Relaxed surfaces of ZrMnGe (Pnma)

Miller indices refer to the conventional cell with roughly a = 6.8 Å, b = 3.9 Å, c = 7.8 Å. A slab's termination, or an adsorbate's site, needn't be the most stable one. Unless it was free, the lattice is the bulk crystal's, which may come from another functional.

A (210) slab with O added as an adsorbate (16 Ge, 16 Mn, 1 O and 16 Zr atoms, net moment 0.2 μB), relaxed in r2SCAN with the first 24 atoms held:
49
Lattice="7.8761 0 0 0 10.2643 0 0 0 24.0453" pbc="T T F"
Ge 2.908 2.602 6.192
Ge 1.03 7.734 6.192
Zr 1.454 5.006 6.625
Zr 2.484 10.138 6.625
Mn 0.488 2.022 6.863
Mn 3.45 7.154 6.863
Mn 4.373 4.535 7.03
Mn 7.441 9.667 7.03
Zr 5.257 1.626 7.519
Ge 6.84 3.964 7.492
Zr 6.557 6.758 7.519
Ge 4.974 9.096 7.492
Ge 1.035 0.426 8.864
Ge 2.904 5.558 8.864
Zr 2.578 2.803 9.036
Zr 1.36 7.935 9.036
Mn 0.437 4.981 9.386
Mn 3.501 10.113 9.386
Mn 7.394 2.339 9.54
Mn 4.42 7.471 9.54
Zr 5.328 4.518 9.959
Zr 6.486 9.65 9.959
Ge 4.961 1.76 10.234
Ge 6.853 6.892 10.234
Ge 1.021 3.367 11.302
Ge 2.915 8.502 11.346
Zr 1.382 0.612 11.58
Zr 2.545 5.751 11.584
Mn 3.46 2.817 11.971
Mn 0.474 7.922 12
Mn 4.38 0.143 12.147
Mn 7.425 5.262 12.132
Zr 6.514 2.328 12.517
Zr 5.32 7.461 12.516
Ge 4.963 4.718 12.679
Ge 6.84 9.841 12.687
Ge 2.925 1.239 13.976
Zr 1.309 3.507 14.014
Ge 0.998 6.255 13.996
Zr 2.514 8.694 14.162
Mn 3.48 5.748 14.514
Mn 0.445 0.635 14.558
Mn 4.428 3.146 14.677
Mn 7.388 8.228 14.721
Zr 5.343 0.154 14.903
Zr 6.4 5.286 14.921
Ge 6.826 2.557 15.369
Ge 4.948 7.69 15.353
O 1.009 9.248 15.393

A (210) slab with OH added as an adsorbate (16 Ge, 1 H, 16 Mn, 1 O and 16 Zr atoms, net moment 0.4 μB), relaxed in r2SCAN with the first 24 atoms held:
50
Lattice="7.8761 0 0 0 10.2643 0 0 0 24.0453" pbc="T T F"
Ge 2.908 2.602 6.192
Ge 1.03 7.734 6.192
Zr 1.454 5.006 6.625
Zr 2.484 10.138 6.625
Mn 0.488 2.022 6.863
Mn 3.45 7.154 6.863
Mn 4.373 4.535 7.03
Mn 7.441 9.667 7.03
Zr 5.257 1.626 7.519
Ge 6.84 3.964 7.492
Zr 6.557 6.758 7.519
Ge 4.974 9.096 7.492
Ge 1.035 0.426 8.864
Ge 2.904 5.558 8.864
Zr 2.578 2.803 9.036
Zr 1.36 7.935 9.036
Mn 0.437 4.981 9.386
Mn 3.501 10.113 9.386
Mn 7.394 2.339 9.54
Mn 4.42 7.471 9.54
Zr 5.328 4.518 9.959
Zr 6.486 9.65 9.959
Ge 4.961 1.76 10.234
Ge 6.853 6.892 10.234
Ge 1.017 3.374 11.304
Ge 2.92 8.506 11.328
Zr 1.388 0.615 11.578
Zr 2.537 5.756 11.584
Mn 3.453 2.816 11.978
Mn 0.481 7.93 11.999
Mn 4.381 0.146 12.145
Mn 7.422 5.27 12.144
Zr 6.504 2.336 12.524
Zr 5.314 7.467 12.518
Ge 4.958 4.718 12.68
Ge 6.844 9.84 12.694
Ge 2.908 1.24 13.981
Zr 1.301 3.522 14.02
Ge 1.004 6.283 14.008
Zr 2.558 8.69 14.08
Mn 0.416 0.702 14.495
Mn 3.48 5.779 14.495
Mn 4.405 3.164 14.69
Mn 7.328 8.198 14.671
Zr 5.319 0.165 14.888
Zr 6.387 5.292 14.921
Ge 6.807 2.56 15.387
Ge 4.908 7.712 15.368
O 0.989 9.277 15.578
H 1.11 9.33 16.53

A (210) slab (16 Ge, 16 Mn and 16 Zr atoms), relaxed in r2SCAN with the first 24 atoms held:
48
Lattice="7.8761 0 0 0 10.2643 0 0 0 24.0453" pbc="T T F"
Ge 2.908 2.602 6.192
Ge 1.03 7.734 6.192
Zr 1.454 5.006 6.625
Zr 2.484 10.138 6.625
Mn 0.488 2.022 6.863
Mn 3.45 7.154 6.863
Mn 4.373 4.535 7.03
Mn 7.441 9.667 7.03
Zr 5.257 1.626 7.519
Ge 6.84 3.964 7.492
Zr 6.557 6.758 7.519
Ge 4.974 9.096 7.492
Ge 1.035 0.426 8.864
Ge 2.904 5.558 8.864
Zr 2.578 2.803 9.036
Zr 1.36 7.935 9.036
Mn 0.437 4.981 9.386
Mn 3.501 10.113 9.386
Mn 7.394 2.339 9.54
Mn 4.42 7.471 9.54
Zr 5.328 4.518 9.959
Zr 6.486 9.65 9.959
Ge 4.961 1.76 10.234
Ge 6.853 6.892 10.234
Ge 1.022 3.372 11.311
Ge 2.914 8.504 11.311
Zr 1.389 0.615 11.587
Zr 2.548 5.746 11.588
Mn 3.456 2.795 12.003
Mn 0.481 7.926 12.005
Mn 4.373 0.152 12.157
Mn 7.44 5.285 12.159
Zr 6.516 2.331 12.511
Zr 5.296 7.462 12.508
Ge 4.974 4.706 12.683
Ge 6.839 9.84 12.682
Zr 1.317 3.509 14.027
Zr 2.621 8.641 14.027
Ge 2.9 1.171 14.05
Ge 1.037 6.302 14.053
Mn 0.431 0.597 14.517
Mn 3.504 5.731 14.514
Mn 4.423 3.115 14.687
Mn 7.388 8.243 14.681
Zr 5.386 0.131 14.92
Zr 6.423 5.262 14.922
Ge 6.847 2.533 15.354
Ge 4.968 7.665 15.35
